Relaxed structures from a DFT study of an adlayer of Cp on Al-terminated θ-CuAl2(001)

They can include metastable forms and reference structures, such as a clean host or a free molecule. Learned potentials proposed many of the starting structures, and made any amorphous part.

A slab (Al64C5Cu24H5), relaxed in rev-vdW-DF2 with the first 48 atoms held:
98
Lattice="12.0884 0 0 0 12.0884 0 0 0 25" pbc="T T F"
Al 3.979 0.957 6
Al 10.023 0.957 6
Al 0.957 2.065 6
Al 7.001 2.065 6
Al 5.088 3.979 6
Al 11.132 3.979 6
Al 2.065 5.088 6
Al 8.11 5.088 6
Al 3.979 7.001 6
Al 10.023 7.001 6
Al 0.957 8.11 6
Al 7.001 8.11 6
Al 5.088 10.023 6
Al 11.132 10.023 6
Al 2.065 11.132 6
Al 8.11 11.132 6
Cu 0 0 7.218
Cu 6.044 0 7.218
Cu 3.022 3.022 7.218
Cu 9.066 3.022 7.218
Cu 0 6.044 7.218
Cu 6.044 6.044 7.218
Cu 3.022 9.066 7.218
Cu 9.066 9.066 7.218
Al 2.065 0.957 8.435
Al 8.11 0.957 8.435
Al 5.088 2.065 8.435
Al 11.132 2.065 8.435
Al 0.957 3.979 8.435
Al 7.001 3.979 8.435
Al 3.979 5.088 8.435
Al 10.023 5.088 8.435
Al 2.065 7.001 8.435
Al 8.11 7.001 8.435
Al 5.088 8.11 8.435
Al 11.132 8.11 8.435
Al 0.957 10.023 8.435
Al 7.001 10.023 8.435
Al 3.979 11.132 8.435
Al 10.023 11.132 8.435
Cu 0 0 9.653
Cu 6.044 0 9.653
Cu 3.022 3.022 9.653
Cu 9.066 3.022 9.653
Cu 0 6.044 9.653
Cu 6.044 6.044 9.653
Cu 3.022 9.066 9.653
Cu 9.066 9.066 9.653
Al 3.993 0.977 10.81
Al 10.008 0.958 10.808
Al 0.946 2.071 10.813
Al 11.132 3.945 10.811
Al 2.059 5.09 10.834
Al 8.095 5.08 10.794
Al 3.956 6.998 10.807
Al 9.995 6.98 10.813
Al 0.929 8.132 10.802
Al 6.989 8.127 10.798
Al 5.103 10.014 10.802
Al 2.086 11.167 10.815
Al 8.122 11.161 10.822
Al 6.993 2.056 10.941
Al 5.127 3.944 10.882
Al 11.124 10.034 10.851
Cu 3.037 3.046 12.146
Cu 9.028 3.007 12.132
Cu 12.07 6.02 12.124
Cu 6.022 6.054 12.105
Cu 3.027 9.092 12.114
Cu 9.081 9.081 12.131
Cu 0.007 12.085 12.124
Cu 6.057 12.076 12.094
Al 2.085 0.946 13.105
Al 0.847 3.868 13.082
Al 9.998 5.11 13.09
Al 3.863 5.222 13.056
Al 8.125 7.018 13.089
Al 2.015 7.056 13.132
Al 5.108 8.146 13.105
Al 11.172 8.126 13.102
Al 0.928 9.987 13.096
Al 6.979 9.992 13.101
Al 3.968 11.166 13.09
Al 9.907 11.286 13.067
Al 11.056 2.007 13.177
Al 4.917 1.882 13.284
Al 7.271 4.299 13.318
Al 8.02 1.022 13.414
C 5.889 2.336 15.011
C 6.528 3.739 15.143
C 7.105 1.413 15.24
H 5.835 4.545 15.434
H 6.861 0.405 15.611
H 5.164 2.201 15.844
C 7.707 3.532 16.012
C 8.034 2.212 16.061
H 8.28 4.343 16.465
H 8.905 1.799 16.573

A slab (Al64C5Cu24H5), relaxed in rev-vdW-DF2 with the first 48 atoms held:
98
Lattice="12.0884 0 0 0 12.0884 0 0 0 25" pbc="T T F"
Al 3.979 0.957 6
Al 10.023 0.957 6
Al 0.957 2.065 6
Al 7.001 2.065 6
Al 5.088 3.979 6
Al 11.132 3.979 6
Al 2.065 5.088 6
Al 8.11 5.088 6
Al 3.979 7.001 6
Al 10.023 7.001 6
Al 0.957 8.11 6
Al 7.001 8.11 6
Al 5.088 10.023 6
Al 11.132 10.023 6
Al 2.065 11.132 6
Al 8.11 11.132 6
Cu 0 0 7.218
Cu 6.044 0 7.218
Cu 3.022 3.022 7.218
Cu 9.066 3.022 7.218
Cu 0 6.044 7.218
Cu 6.044 6.044 7.218
Cu 3.022 9.066 7.218
Cu 9.066 9.066 7.218
Al 2.065 0.957 8.435
Al 8.11 0.957 8.435
Al 5.088 2.065 8.435
Al 11.132 2.065 8.435
Al 0.957 3.979 8.435
Al 7.001 3.979 8.435
Al 3.979 5.088 8.435
Al 10.023 5.088 8.435
Al 2.065 7.001 8.435
Al 8.11 7.001 8.435
Al 5.088 8.11 8.435
Al 11.132 8.11 8.435
Al 0.957 10.023 8.435
Al 7.001 10.023 8.435
Al 3.979 11.132 8.435
Al 10.023 11.132 8.435
Cu 0 0 9.653
Cu 6.044 0 9.653
Cu 3.022 3.022 9.653
Cu 9.066 3.022 9.653
Cu 0 6.044 9.653
Cu 6.044 6.044 9.653
Cu 3.022 9.066 9.653
Cu 9.066 9.066 9.653
Al 3.97 0.939 10.808
Al 9.989 0.923 10.804
Al 0.944 2.075 10.817
Al 7.004 2.069 10.818
Al 5.107 3.972 10.811
Al 11.142 3.966 10.817
Al 2.089 5.111 10.799
Al 8.111 5.101 10.818
Al 10.005 6.992 10.808
Al 0.95 8.13 10.811
Al 6.999 8.135 10.78
Al 5.113 10.021 10.78
Al 11.136 10.026 10.818
Al 2.079 11.133 10.818
Al 8.104 11.126 10.834
Al 3.99 7.012 10.859
Cu 6.062 0.002 12.119
Cu 3.021 3.018 12.115
Cu 9.061 3.023 12.138
Cu 12.084 6.043 12.115
Cu 6.038 6.09 12.142
Cu 3.068 9.06 12.142
Cu 9.068 9.084 12.119
Cu 0.001 12.083 12.138
Al 5.355 8.377 13.036
Al 2.118 0.908 13.086
Al 8.139 0.955 13.127
Al 5.114 2.099 13.079
Al 11.177 2.111 13.076
Al 0.944 3.966 13.097
Al 6.956 3.971 13.099
Al 3.944 5.111 13.101
Al 9.974 5.14 13.086
Al 2.089 6.966 13.101
Al 8.127 7.019 13.107
Al 11.166 8.136 13.079
Al 0.949 9.978 13.099
Al 3.997 11.149 13.107
Al 10.021 11.162 13.126
Al 7.254 10.276 13.435
C 7.744 10.768 15.581
C 7.536 0.105 15.705
H 6.564 0.594 15.75
C 9.17 10.562 15.706
C 8.78 0.732 15.811
H 9.66 9.59 15.752
C 9.795 11.807 15.812
H 8.95 1.802 15.926
H 7.012 10.035 15.934
H 10.865 11.978 15.927

A slab (Al64C5Cu24H5), relaxed in rev-vdW-DF2 with the first 48 atoms held:
98
Lattice="12.0884 0 0 0 12.0884 0 0 0 25" pbc="T T F"
Al 3.979 0.957 6
Al 10.023 0.957 6
Al 0.957 2.065 6
Al 7.001 2.065 6
Al 5.088 3.979 6
Al 11.132 3.979 6
Al 2.065 5.088 6
Al 8.11 5.088 6
Al 3.979 7.001 6
Al 10.023 7.001 6
Al 0.957 8.11 6
Al 7.001 8.11 6
Al 5.088 10.023 6
Al 11.132 10.023 6
Al 2.065 11.132 6
Al 8.11 11.132 6
Cu 0 0 7.218
Cu 6.044 0 7.218
Cu 3.022 3.022 7.218
Cu 9.066 3.022 7.218
Cu 0 6.044 7.218
Cu 6.044 6.044 7.218
Cu 3.022 9.066 7.218
Cu 9.066 9.066 7.218
Al 2.065 0.957 8.435
Al 8.11 0.957 8.435
Al 5.088 2.065 8.435
Al 11.132 2.065 8.435
Al 0.957 3.979 8.435
Al 7.001 3.979 8.435
Al 3.979 5.088 8.435
Al 10.023 5.088 8.435
Al 2.065 7.001 8.435
Al 8.11 7.001 8.435
Al 5.088 8.11 8.435
Al 11.132 8.11 8.435
Al 0.957 10.023 8.435
Al 7.001 10.023 8.435
Al 3.979 11.132 8.435
Al 10.023 11.132 8.435
Cu 0 0 9.653
Cu 6.044 0 9.653
Cu 3.022 3.022 9.653
Cu 9.066 3.022 9.653
Cu 0 6.044 9.653
Cu 6.044 6.044 9.653
Cu 3.022 9.066 9.653
Cu 9.066 9.066 9.653
Al 3.962 0.932 10.798
Al 0.935 2.065 10.829
Al 6.996 2.071 10.781
Al 5.098 3.981 10.807
Al 11.132 3.957 10.83
Al 2.079 5.101 10.826
Al 8.112 5.102 10.809
Al 9.998 6.984 10.798
Al 0.959 8.119 10.807
Al 7.003 8.135 10.79
Al 5.113 10.025 10.79
Al 11.138 10.018 10.78
Al 2.08 11.134 10.808
Al 9.982 0.915 10.87
Al 3.989 7.011 10.872
Al 8.107 11.129 10.968
Cu 12.086 -0.001 12.127
Cu 3.005 3.019 12.117
Cu 9.065 3.019 12.128
Cu 12.086 6.027 12.117
Cu 6.03 6.091 12.138
Cu 3.07 9.052 12.139
Cu 9.061 9.071 12.111
Cu 6.049 12.083 12.112
Al 2.127 0.899 13.095
Al 5.077 2.113 13.058
Al 0.883 3.904 13.092
Al 6.949 4.004 13.082
Al 3.94 5.109 13.114
Al 9.965 5.15 13.095
Al 2.087 6.962 13.115
Al 8.107 7.023 13.133
Al 11.179 8.1 13.057
Al 5.357 8.38 13.058
Al 0.981 9.971 13.081
Al 4 11.129 13.132
Al 11.115 2.048 13.191
Al 7.813 1.266 13.3
Al 10.331 10.837 13.299
Al 7.236 10.258 13.563
C 7.977 0.604 15.231
C 9.671 10.999 15.23
C 8.133 11.155 15.201
H 7.043 0.968 15.687
H 10.036 10.064 15.684
C 10.194 0.164 15.81
C 9.231 1.127 15.811
H 11.228 0.301 16.137
H 9.368 2.16 16.139
H 7.699 10.719 16.125

A slab (Al64C5Cu24H5), relaxed in rev-vdW-DF2 with the first 48 atoms held:
98
Lattice="12.0884 0 0 0 12.0884 0 0 0 25" pbc="T T F"
Al 3.979 0.957 6
Al 10.023 0.957 6
Al 0.957 2.065 6
Al 7.001 2.065 6
Al 5.088 3.979 6
Al 11.132 3.979 6
Al 2.065 5.088 6
Al 8.11 5.088 6
Al 3.979 7.001 6
Al 10.023 7.001 6
Al 0.957 8.11 6
Al 7.001 8.11 6
Al 5.088 10.023 6
Al 11.132 10.023 6
Al 2.065 11.132 6
Al 8.11 11.132 6
Cu 0 0 7.218
Cu 6.044 0 7.218
Cu 3.022 3.022 7.218
Cu 9.066 3.022 7.218
Cu 0 6.044 7.218
Cu 6.044 6.044 7.218
Cu 3.022 9.066 7.218
Cu 9.066 9.066 7.218
Al 2.065 0.957 8.435
Al 8.11 0.957 8.435
Al 5.088 2.065 8.435
Al 11.132 2.065 8.435
Al 0.957 3.979 8.435
Al 7.001 3.979 8.435
Al 3.979 5.088 8.435
Al 10.023 5.088 8.435
Al 2.065 7.001 8.435
Al 8.11 7.001 8.435
Al 5.088 8.11 8.435
Al 11.132 8.11 8.435
Al 0.957 10.023 8.435
Al 7.001 10.023 8.435
Al 3.979 11.132 8.435
Al 10.023 11.132 8.435
Cu 0 0 9.653
Cu 6.044 0 9.653
Cu 3.022 3.022 9.653
Cu 9.066 3.022 9.653
Cu 0 6.044 9.653
Cu 6.044 6.044 9.653
Cu 3.022 9.066 9.653
Cu 9.066 9.066 9.653
Al 3.982 0.934 10.822
Al 10.009 0.924 10.766
Al 0.936 2.061 10.823
Al 7.017 2.065 10.843
Al 5.112 3.977 10.816
Al 2.07 5.104 10.818
Al 8.1 5.106 10.771
Al 3.98 7.015 10.847
Al 10 6.993 10.789
Al 0.925 8.115 10.779
Al 5.119 10.017 10.764
Al 11.114 10.019 10.838
Al 2.071 11.123 10.836
Al 11.117 3.972 10.851
Al 7.021 8.123 10.853
Al 8.117 11.104 10.863
Cu 3.024 3.013 12.128
Cu 9.062 3.032 12.134
Cu 12.035 6.026 12.143
Cu 9.078 9.048 12.061
Cu 3.017 9.062 12.131
Cu 6.101 0.002 12.154
Cu 6.042 6.112 12.155
Cu 12.079 12.029 12.157
Al 8.339 0.822 13.022
Al 9.767 5.269 13.011
Al 5.236 8.368 13.018
Al 0.834 9.825 13.027
Al 2.144 0.871 13.082
Al 11.121 2.014 13.126
Al 5.169 2.15 13.082
Al 0.887 3.892 13.084
Al 7.008 4.049 13.139
Al 3.917 5.141 13.089
Al 2.028 6.984 13.117
Al 4.039 11.115 13.133
Al 10.975 7.992 13.293
Al 10.159 10.912 13.44
Al 7.947 7.246 13.455
Al 7.219 10.191 13.476
C 8.164 9.734 15.248
C 8.178 8.179 15.326
C 9.662 10.159 15.318
C 9.559 7.828 15.697
C 10.393 8.921 15.665
H 9.876 6.823 15.985
H 7.407 7.737 15.976
H 11.438 8.901 15.979
H 9.863 10.99 16.015
H 7.596 10.164 16.092

A slab (Al64C5Cu24H5), relaxed in rev-vdW-DF2 with the first 48 atoms held:
98
Lattice="12.0884 0 0 0 12.0884 0 0 0 25" pbc="T T F"
Al 3.979 0.957 6
Al 10.023 0.957 6
Al 0.957 2.065 6
Al 7.001 2.065 6
Al 5.088 3.979 6
Al 11.132 3.979 6
Al 2.065 5.088 6
Al 8.11 5.088 6
Al 3.979 7.001 6
Al 10.023 7.001 6
Al 0.957 8.11 6
Al 7.001 8.11 6
Al 5.088 10.023 6
Al 11.132 10.023 6
Al 2.065 11.132 6
Al 8.11 11.132 6
Cu 0 0 7.218
Cu 6.044 0 7.218
Cu 3.022 3.022 7.218
Cu 9.066 3.022 7.218
Cu 0 6.044 7.218
Cu 6.044 6.044 7.218
Cu 3.022 9.066 7.218
Cu 9.066 9.066 7.218
Al 2.065 0.957 8.435
Al 8.11 0.957 8.435
Al 5.088 2.065 8.435
Al 11.132 2.065 8.435
Al 0.957 3.979 8.435
Al 7.001 3.979 8.435
Al 3.979 5.088 8.435
Al 10.023 5.088 8.435
Al 2.065 7.001 8.435
Al 8.11 7.001 8.435
Al 5.088 8.11 8.435
Al 11.132 8.11 8.435
Al 0.957 10.023 8.435
Al 7.001 10.023 8.435
Al 3.979 11.132 8.435
Al 10.023 11.132 8.435
Cu 0 0 9.653
Cu 6.044 0 9.653
Cu 3.022 3.022 9.653
Cu 9.066 3.022 9.653
Cu 0 6.044 9.653
Cu 6.044 6.044 9.653
Cu 3.022 9.066 9.653
Cu 9.066 9.066 9.653
Al 3.973 0.965 10.836
Al 0.925 2.072 10.764
Al 7.018 2.069 10.838
Al 5.119 3.973 10.779
Al 2.064 5.073 10.848
Al 8.133 5.095 10.79
Al 3.974 6.984 10.818
Al 10.032 6.982 10.771
Al 0.932 8.111 10.816
Al 5.108 10.027 10.823
Al 11.116 10.023 10.842
Al 2.062 11.153 10.822
Al 8.124 11.164 10.766
Al 10.015 0.984 10.863
Al 11.111 3.966 10.854
Al 7.015 8.116 10.851
Cu 3.026 3.026 12.131
Cu 9.053 3.038 12.061
Cu 6.097 6.062 12.143
Cu 3.02 9.075 12.129
Cu 9.071 9.055 12.134
Cu 6.053 0.059 12.156
Cu 0.001 5.976 12.156
Cu 12.032 12.087 12.154
Al 5.209 2.262 13.027
Al 0.807 3.719 13.018
Al 8.365 6.819 13.011
Al 9.795 11.264 13.022
Al 2.005 0.973 13.133
Al 4.016 5.104 13.117
Al 2.127 6.946 13.089
Al 11.125 8.04 13.139
Al 5.157 8.196 13.084
Al 0.875 9.939 13.082
Al 7.013 10.075 13.126
Al 3.899 11.217 13.082
Al 7.156 4.095 13.292
Al 7.973 1.173 13.437
Al 10.912 1.896 13.477
Al 10.183 4.841 13.456
C 9.965 2.35 15.248
C 8.469 1.92 15.317
C 9.946 3.906 15.325
C 7.734 3.155 15.665
C 8.563 4.252 15.694
H 8.27 1.087 16.011
H 6.688 3.171 15.978
H 10.713 4.349 15.98
H 8.242 5.255 15.982
H 10.534 1.923 16.093

A slab (Al64C10Cu24H10), relaxed in rev-vdW-DF2 with the first 48 atoms held:
108
Lattice="12.0884 0 0 0 12.0884 0 0 0 25" pbc="T T F"
Al 3.979 0.957 6
Al 10.023 0.957 6
Al 0.957 2.065 6
Al 7.001 2.065 6
Al 5.088 3.979 6
Al 11.132 3.979 6
Al 2.065 5.088 6
Al 8.11 5.088 6
Al 3.979 7.001 6
Al 10.023 7.001 6
Al 0.957 8.11 6
Al 7.001 8.11 6
Al 5.088 10.023 6
Al 11.132 10.023 6
Al 2.065 11.132 6
Al 8.11 11.132 6
Cu 0 0 7.218
Cu 6.044 0 7.218
Cu 3.022 3.022 7.218
Cu 9.066 3.022 7.218
Cu 0 6.044 7.218
Cu 6.044 6.044 7.218
Cu 3.022 9.066 7.218
Cu 9.066 9.066 7.218
Al 2.065 0.957 8.435
Al 8.11 0.957 8.435
Al 5.088 2.065 8.435
Al 11.132 2.065 8.435
Al 0.957 3.979 8.435
Al 7.001 3.979 8.435
Al 3.979 5.088 8.435
Al 10.023 5.088 8.435
Al 2.065 7.001 8.435
Al 8.11 7.001 8.435
Al 5.088 8.11 8.435
Al 11.132 8.11 8.435
Al 0.957 10.023 8.435
Al 7.001 10.023 8.435
Al 3.979 11.132 8.435
Al 10.023 11.132 8.435
Cu 0 0 9.653
Cu 6.044 0 9.653
Cu 3.022 3.022 9.653
Cu 9.066 3.022 9.653
Cu 0 6.044 9.653
Cu 6.044 6.044 9.653
Cu 3.022 9.066 9.653
Cu 9.066 9.066 9.653
Al 3.974 0.968 10.802
Al 10.034 0.986 10.804
Al 2.038 5.077 10.807
Al 8.081 5.074 10.803
Al 3.937 6.994 10.811
Al 9.993 6.99 10.827
Al 0.933 8.14 10.801
Al 6.974 8.142 10.787
Al 5.08 10.034 10.834
Al 11.144 10.049 10.844
Al 2.069 11.171 10.806
Al 8.132 11.18 10.803
Al 6.999 2.044 10.934
Al 0.968 2.075 10.93
Al 5.134 3.933 10.853
Al 11.153 3.925 10.87
Cu 0.006 0.049 12.145
Cu 3.048 3.03 12.093
Cu 9.018 3.021 12.139
Cu 5.996 6.045 12.096
Cu 12.046 6.027 12.132
Cu 3.026 9.084 12.118
Cu 9.093 9.085 12.124
Cu 6.046 12.071 12.1
Al 3.861 5.188 13.031
Al 9.915 5.194 13.045
Al 2.007 7.047 13.123
Al 8.045 7.07 13.11
Al 5.121 8.154 13.098
Al 11.241 8.218 13.079
Al 6.993 9.998 13.104
Al 3.84 11.249 13.051
Al 9.87 11.252 13.051
Al 1.007 10.099 13.172
Al 4.873 1.861 13.27
Al 1.113 4.144 13.265
Al 7.248 4.304 13.342
Al 1.991 1.066 13.413
Al 10.752 1.759 13.364
Al 7.948 1.036 13.458
C 5.796 2.339 15.003
C 0.686 3.183 15.005
C 6.436 3.745 15.135
C 1.635 1.992 15.242
C 11.386 2.523 15.162
C 7.008 1.416 15.27
H 5.729 4.55 15.398
H 10.571 3.2 15.462
H 6.744 0.41 15.635
H 2.641 2.261 15.601
H 5.064 2.219 15.834
H 0.815 3.928 15.822
C 11.626 1.349 16.029
C 0.865 1.051 16.073
C 7.563 3.537 16.078
C 7.883 2.219 16.151
H 10.833 0.751 16.482
H 1.299 0.188 16.581
H 8.107 4.351 16.562
H 8.716 1.808 16.722

A slab (Al64C10Cu24H10), relaxed in rev-vdW-DF2 with the first 48 atoms held:
108
Lattice="12.0884 0 0 0 12.0884 0 0 0 25" pbc="T T F"
Al 3.979 0.957 6
Al 10.023 0.957 6
Al 0.957 2.065 6
Al 7.001 2.065 6
Al 5.088 3.979 6
Al 11.132 3.979 6
Al 2.065 5.088 6
Al 8.11 5.088 6
Al 3.979 7.001 6
Al 10.023 7.001 6
Al 0.957 8.11 6
Al 7.001 8.11 6
Al 5.088 10.023 6
Al 11.132 10.023 6
Al 2.065 11.132 6
Al 8.11 11.132 6
Cu 0 0 7.218
Cu 6.044 0 7.218
Cu 3.022 3.022 7.218
Cu 9.066 3.022 7.218
Cu 0 6.044 7.218
Cu 6.044 6.044 7.218
Cu 3.022 9.066 7.218
Cu 9.066 9.066 7.218
Al 2.065 0.957 8.435
Al 8.11 0.957 8.435
Al 5.088 2.065 8.435
Al 11.132 2.065 8.435
Al 0.957 3.979 8.435
Al 7.001 3.979 8.435
Al 3.979 5.088 8.435
Al 10.023 5.088 8.435
Al 2.065 7.001 8.435
Al 8.11 7.001 8.435
Al 5.088 8.11 8.435
Al 11.132 8.11 8.435
Al 0.957 10.023 8.435
Al 7.001 10.023 8.435
Al 3.979 11.132 8.435
Al 10.023 11.132 8.435
Cu 0 0 9.653
Cu 6.044 0 9.653
Cu 3.022 3.022 9.653
Cu 9.066 3.022 9.653
Cu 0 6.044 9.653
Cu 6.044 6.044 9.653
Cu 3.022 9.066 9.653
Cu 9.066 9.066 9.653
Al 3.966 0.956 10.817
Al 9.993 0.957 10.774
Al 0.943 2.081 10.797
Al 6.995 2.064 10.832
Al 5.107 3.963 10.841
Al 11.142 3.968 10.799
Al 2.077 5.118 10.82
Al 8.11 5.107 10.819
Al 3.962 7 10.806
Al 10.021 7.016 10.803
Al 6.994 8.118 10.813
Al 5.09 9.995 10.808
Al 2.057 11.142 10.786
Al 8.102 11.145 10.797
Al 0.938 8.112 10.933
Al 11.149 10.009 10.921
Cu 12.031 0.021 12.112
Cu 3.038 3.039 12.14
Cu 9.05 3.039 12.118
Cu 0.009 6.036 12.091
Cu 6.05 6.039 12.134
Cu 2.982 9.053 12.128
Cu 6.037 12.084 12.128
Cu 9.073 9.126 12.153
Al 3.848 5.255 13.049
Al 9.735 11.434 13.03
Al 2.064 0.971 13.084
Al 5.093 2.082 13.133
Al 11.119 2.101 13.108
Al 0.921 3.945 13.092
Al 6.968 3.971 13.126
Al 10.007 5.126 13.07
Al 8.131 7.007 13.101
Al 6.899 9.947 13.084
Al 3.945 11.159 13.067
Al 5.023 8.07 13.161
Al 10.954 7.934 13.271
Al 1.2 10.331 13.29
Al 7.847 1.227 13.441
Al 1.96 7.078 13.415
C 11.912 8.394 15.002
C 0.456 9.8 15.124
C 1.044 7.478 15.24
H 11.847 10.609 15.396
C 7.362 1.704 15.603
H 0.803 6.471 15.617
C 5.938 1.493 15.718
C 7.566 3.129 15.713
H 5.451 0.52 15.77
C 5.306 2.738 15.796
H 8.536 3.623 15.761
C 6.317 3.755 15.794
H 11.183 8.262 15.832
H 8.098 0.973 15.949
H 4.235 2.907 15.902
H 6.143 4.826 15.898
C 1.633 9.605 15.997
C 1.966 8.287 16.059
H 2.203 10.424 16.441
H 2.841 7.883 16.572

A slab (Al64C10Cu24H10), relaxed in rev-vdW-DF2 with the first 48 atoms held:
108
Lattice="12.0884 0 0 0 12.0884 0 0 0 25" pbc="T T F"
Al 3.979 0.957 6
Al 10.023 0.957 6
Al 0.957 2.065 6
Al 7.001 2.065 6
Al 5.088 3.979 6
Al 11.132 3.979 6
Al 2.065 5.088 6
Al 8.11 5.088 6
Al 3.979 7.001 6
Al 10.023 7.001 6
Al 0.957 8.11 6
Al 7.001 8.11 6
Al 5.088 10.023 6
Al 11.132 10.023 6
Al 2.065 11.132 6
Al 8.11 11.132 6
Cu 0 0 7.218
Cu 6.044 0 7.218
Cu 3.022 3.022 7.218
Cu 9.066 3.022 7.218
Cu 0 6.044 7.218
Cu 6.044 6.044 7.218
Cu 3.022 9.066 7.218
Cu 9.066 9.066 7.218
Al 2.065 0.957 8.435
Al 8.11 0.957 8.435
Al 5.088 2.065 8.435
Al 11.132 2.065 8.435
Al 0.957 3.979 8.435
Al 7.001 3.979 8.435
Al 3.979 5.088 8.435
Al 10.023 5.088 8.435
Al 2.065 7.001 8.435
Al 8.11 7.001 8.435
Al 5.088 8.11 8.435
Al 11.132 8.11 8.435
Al 0.957 10.023 8.435
Al 7.001 10.023 8.435
Al 3.979 11.132 8.435
Al 10.023 11.132 8.435
Cu 0 0 9.653
Cu 6.044 0 9.653
Cu 3.022 3.022 9.653
Cu 9.066 3.022 9.653
Cu 0 6.044 9.653
Cu 6.044 6.044 9.653
Cu 3.022 9.066 9.653
Cu 9.066 9.066 9.653
Al 0.984 2.046 10.801
Al 7.028 2.046 10.801
Al 5.134 3.965 10.806
Al 11.178 3.965 10.807
Al 2.101 5.122 10.787
Al 8.145 5.122 10.787
Al 3.99 7.018 10.833
Al 10.034 7.018 10.833
Al 0.94 8.167 10.812
Al 6.984 8.167 10.812
Al 5.071 10.056 10.817
Al 11.115 10.056 10.817
Al 3.945 0.901 10.87
Al 9.989 0.901 10.87
Al 2.059 11.121 10.942
Al 8.103 11.121 10.942
Cu 3.076 3.02 12.096
Cu 9.12 3.02 12.096
Cu 0 6.069 12.12
Cu 6.044 6.069 12.12
Cu 3.027 9.065 12.103
Cu 9.071 9.065 12.103
Cu 0.008 12.078 12.155
Cu 6.052 12.078 12.155
Al 5.199 2.175 13.036
Al 11.243 2.175 13.036
Al 1.025 4.037 13.105
Al 7.069 4.037 13.105
Al 3.952 5.128 13.098
Al 9.996 5.128 13.098
Al 2.093 6.983 13.098
Al 8.137 6.983 13.099
Al 5.222 8.236 13.055
Al 11.267 8.237 13.055
Al 1.85 1.233 13.294
Al 7.894 1.233 13.294
Al 1.088 10.1 13.441
Al 7.132 10.1 13.441
Al 4.262 10.866 13.368
Al 10.306 10.867 13.368
C 3.229 11.373 15.039
C 9.273 11.374 15.039
C 2.599 0.697 15.124
C 8.643 0.697 15.124
C 1.998 10.469 15.267
C 8.042 10.469 15.267
H 3.299 1.503 15.398
H 9.343 1.503 15.399
H 2.229 9.462 15.651
H 8.273 9.462 15.651
H 3.926 11.261 15.9
H 9.97 11.262 15.899
C 1.424 0.518 16.01
C 7.468 0.519 16.01
C 1.087 11.292 16.088
C 7.131 11.292 16.088
H 0.863 1.345 16.45
H 6.907 1.345 16.45
H 0.217 10.896 16.617
H 6.261 10.896 16.616

A slab (Al64C10Cu24H10), relaxed in rev-vdW-DF2 with the first 48 atoms held:
108
Lattice="12.0884 0 0 0 12.0884 0 0 0 25" pbc="T T F"
Al 3.979 0.957 6
Al 10.023 0.957 6
Al 0.957 2.065 6
Al 7.001 2.065 6
Al 5.088 3.979 6
Al 11.132 3.979 6
Al 2.065 5.088 6
Al 8.11 5.088 6
Al 3.979 7.001 6
Al 10.023 7.001 6
Al 0.957 8.11 6
Al 7.001 8.11 6
Al 5.088 10.023 6
Al 11.132 10.023 6
Al 2.065 11.132 6
Al 8.11 11.132 6
Cu 0 0 7.218
Cu 6.044 0 7.218
Cu 3.022 3.022 7.218
Cu 9.066 3.022 7.218
Cu 0 6.044 7.218
Cu 6.044 6.044 7.218
Cu 3.022 9.066 7.218
Cu 9.066 9.066 7.218
Al 2.065 0.957 8.435
Al 8.11 0.957 8.435
Al 5.088 2.065 8.435
Al 11.132 2.065 8.435
Al 0.957 3.979 8.435
Al 7.001 3.979 8.435
Al 3.979 5.088 8.435
Al 10.023 5.088 8.435
Al 2.065 7.001 8.435
Al 8.11 7.001 8.435
Al 5.088 8.11 8.435
Al 11.132 8.11 8.435
Al 0.957 10.023 8.435
Al 7.001 10.023 8.435
Al 3.979 11.132 8.435
Al 10.023 11.132 8.435
Cu 0 0 9.653
Cu 6.044 0 9.653
Cu 3.022 3.022 9.653
Cu 9.066 3.022 9.653
Cu 0 6.044 9.653
Cu 6.044 6.044 9.653
Cu 3.022 9.066 9.653
Cu 9.066 9.066 9.653
Al 9.988 0.947 10.799
Al 3.986 0.988 10.806
Al 0.926 2.083 10.8
Al 11.11 3.968 10.846
Al 2.071 5.117 10.829
Al 8.098 5.096 10.789
Al 3.985 7.032 10.805
Al 9.988 6.992 10.799
Al 0.926 8.128 10.8
Al 11.11 10.012 10.847
Al 8.098 11.139 10.79
Al 2.071 11.161 10.829
Al 7.001 2.064 10.921
Al 5.133 3.946 10.857
Al 7.001 8.109 10.92
Al 5.133 9.991 10.858
Cu 6.032 0.013 12.08
Cu 9.035 3.016 12.14
Cu 3.04 3.062 12.134
Cu 12.072 6.017 12.124
Cu 6.031 6.059 12.078
Cu 3.04 9.107 12.134
Cu 9.036 9.06 12.141
Cu 12.072 12.062 12.125
Al 3.878 5.206 13.033
Al 9.896 5.25 13.049
Al 3.879 11.25 13.035
Al 9.896 11.296 13.05
Al 2.008 1.016 13.127
Al 0.852 3.871 13.078
Al 2.007 7.061 13.127
Al 0.852 9.916 13.079
Al 11.07 2.007 13.169
Al 11.071 8.051 13.169
Al 4.866 1.859 13.32
Al 7.241 4.287 13.281
Al 4.865 7.902 13.321
Al 7.244 10.331 13.283
Al 7.989 1.077 13.43
Al 7.989 7.119 13.427
C 5.855 2.354 15.024
C 5.856 8.392 15.025
C 6.467 3.771 15.112
C 6.476 9.804 15.114
C 7.095 1.466 15.265
C 7.091 7.497 15.264
H 5.753 4.569 15.373
H 5.769 10.607 15.379
H 6.874 0.468 15.671
H 6.867 6.497 15.663
H 5.144 2.228 15.872
H 5.145 8.269 15.874
C 7.646 3.615 15.993
C 7.656 9.64 15.993
C 8.005 2.304 16.07
C 8.006 8.327 16.07
H 8.201 4.449 16.425
H 8.215 10.471 16.426
H 8.888 1.924 16.588
H 8.887 7.94 16.587
